Relaxed crystal structures

BaCd17Pb (R3m), relaxed in r2SCAN:
{"group": "R3m", "cell": {"a": 10.203, "c": 15.09}, "sites": [["Ba", "3a", 0, 0, 0.0002], ["Cd", "3a", 0, 0, 0.2432], ["Cd", "3a", 0, 0, 0.4437], ["Cd", "9b", 0.161, 0.839, 0.166], ["Cd", "9b", 0.1608, 0.8392, 0.8243], ["Cd", "9b", 0.1641, 0.8359, 0.5243], ["Cd", "18c", 0.0064, 0.3029, 0.3369], ["Pb", "3a", 0, 0, 0.7276]]}

TiNbCd2 (P4mm), relaxed in r2SCAN:
{"group": "P4mm", "cell": {"a": 2.862, "c": 9.245}, "sites": [["Ti", "1a", 0, 0, 0], ["Nb", "1b", 0.5, 0.5, 0.2386], ["Cd", "1a", 0, 0, 0.4927], ["Cd", "1b", 0.5, 0.5, 0.7516]]}

Zr2NbCd3 (P4/mmm), relaxed in r2SCAN:
{"group": "P4/mmm", "cell": {"a": 3.53, "c": 10.198}, "sites": [["Nb", "1a", 0, 0, 0], ["Zr", "2h", 0.5, 0.5, 0.1547], ["Cd", "2g", 0, 0, 0.3303], ["Cd", "1d", 0.5, 0.5, 0.5]]}

TaNb4Cd5 (Amm2), relaxed in r2SCAN:
{"group": "Amm2", "cell": {"a": 23.874, "b": 3.347, "c": 4.884}, "sites": [["Ta", "2a", 0, 0, 0], ["Nb", "4c", 0.0942, 0, 0.5006], ["Nb", "4c", 0.1852, 0, 0.0017], ["Cd", "4c", 0.2875, 0, 0.4733], ["Cd", "4c", 0.3934, 0, 0.1351], ["Cd", "2b", 0.5, 0, 0.4668]]}

Cd2InSn (P4/mmm), relaxed in r2SCAN:
{"group": "P4/mmm", "cell": {"a": 4.611, "c": 4.599}, "sites": [["In", "1a", 0, 0, 0], ["Sn", "1c", 0.5, 0.5, 0], ["Cd", "2e", 0, 0.5, 0.5]]}

ZrHgCd2 (P4/mmm), relaxed in r2SCAN:
{"group": "P4/mmm", "cell": {"a": 4.33, "c": 4.501}, "sites": [["Zr", "1a", 0, 0, 0], ["Hg", "1c", 0.5, 0.5, 0], ["Cd", "2e", 0, 0.5, 0.5]]}

Nb2V5Cd7 (P4/mmm), relaxed in r2SCAN:
{"group": "P4/mmm", "cell": {"a": 3.007, "c": 27.739}, "sites": [["V", "1a", 0, 0, 0], ["V", "2h", 0.5, 0.5, 0.0551], ["V", "2g", 0, 0, 0.1047], ["Nb", "2h", 0.5, 0.5, 0.1685], ["Cd", "2g", 0, 0, 0.2503], ["Cd", "2h", 0.5, 0.5, 0.3332], ["Cd", "2g", 0, 0, 0.4165], ["Cd", "1d", 0.5, 0.5, 0.5]]}

Zr2Nb7Cd9 (P4/mmm), relaxed in r2SCAN:
{"group": "P4/mmm", "cell": {"a": 3.304, "c": 33.699}, "sites": [["Nb", "1a", 0, 0, 0], ["Nb", "2h", 0.5, 0.5, 0.0485], ["Nb", "2g", 0, 0, 0.099], ["Nb", "2h", 0.5, 0.5, 0.1452], ["Zr", "2g", 0, 0, 0.1993], ["Cd", "2h", 0.5, 0.5, 0.261], ["Cd", "2g", 0, 0, 0.3183], ["Cd", "2h", 0.5, 0.5, 0.378], ["Cd", "2g", 0, 0, 0.4385], ["Cd", "1d", 0.5, 0.5, 0.5]]}

HfNb8Cd9 (Amm2), relaxed in r2SCAN:
{"group": "Amm2", "cell": {"a": 44.342, "b": 3.312, "c": 4.923}, "sites": [["Hf", "2a", 0, 0, 0.0026], ["Nb", "4c", 0.0555, 0, 0.5], ["Nb", "4c", 0.1046, 0, 0.0001], ["Nb", "4c", 0.1555, 0, 0.4997], ["Nb", "4c", 0.2042, 0, 0.0006], ["Cd", "4c", 0.2597, 0, 0.472], ["Cd", "4c", 0.3179, 0, 0.1405], ["Cd", "4c", 0.3773, 0, 0.4641], ["Cd", "4c", 0.4381, 0, 0.1519], ["Cd", "2b", 0.5, 0, 0.4614]]}

Ti2Nb3Cd5 (Amm2), relaxed in r2SCAN:
{"group": "Amm2", "cell": {"a": 23.68, "b": 3.351, "c": 4.893}, "sites": [["Nb", "2a", 0, 0, 0], ["Nb", "4c", 0.0936, 0, 0.4998], ["Ti", "4c", 0.1839, 0, 0.0007], ["Cd", "4c", 0.2851, 0, 0.4822], ["Cd", "4c", 0.3924, 0, 0.1421], ["Cd", "2b", 0.5, 0, 0.4749]]}

Zr2Nb3Cd5 (Amm2), relaxed in r2SCAN:
{"group": "Amm2", "cell": {"a": 23.71, "b": 3.489, "c": 4.977}, "sites": [["Nb", "2a", 0, 0, 0], ["Nb", "4c", 0.0893, 0, 0.4992], ["Zr", "4c", 0.1856, 0, 0.0039], ["Cd", "4c", 0.2928, 0, 0.4867], ["Cd", "4c", 0.3964, 0, 0.1397], ["Cd", "2b", 0.5, 0, 0.4804]]}

Ti2NbCd3 (Amm2), relaxed in r2SCAN:
{"group": "Amm2", "cell": {"a": 14.202, "b": 3.381, "c": 4.805}, "sites": [["Nb", "2a", 0, 0, 0], ["Ti", "4c", 0.1512, 0, 0.4981], ["Cd", "4c", 0.3203, 0, 0.0093], ["Cd", "2b", 0.5, 0, 0.3597]]}

TaNb6Cd7 (Amm2), relaxed in r2SCAN:
{"group": "Amm2", "cell": {"a": 34.908, "b": 3.287, "c": 4.857}, "sites": [["Ta", "2a", 0, 0, 0], ["Nb", "4c", 0.0652, 0, 0.4996], ["Nb", "4c", 0.1304, 0, -0.0007], ["Nb", "4c", 0.1936, 0, 0.5001], ["Cd", "4c", 0.2646, 0, 0.9656], ["Cd", "4c", 0.3402, 0, 0.6332], ["Cd", "4c", 0.4188, 0, 0.9507], ["Cd", "2b", 0.5, 0, 0.6472]]}
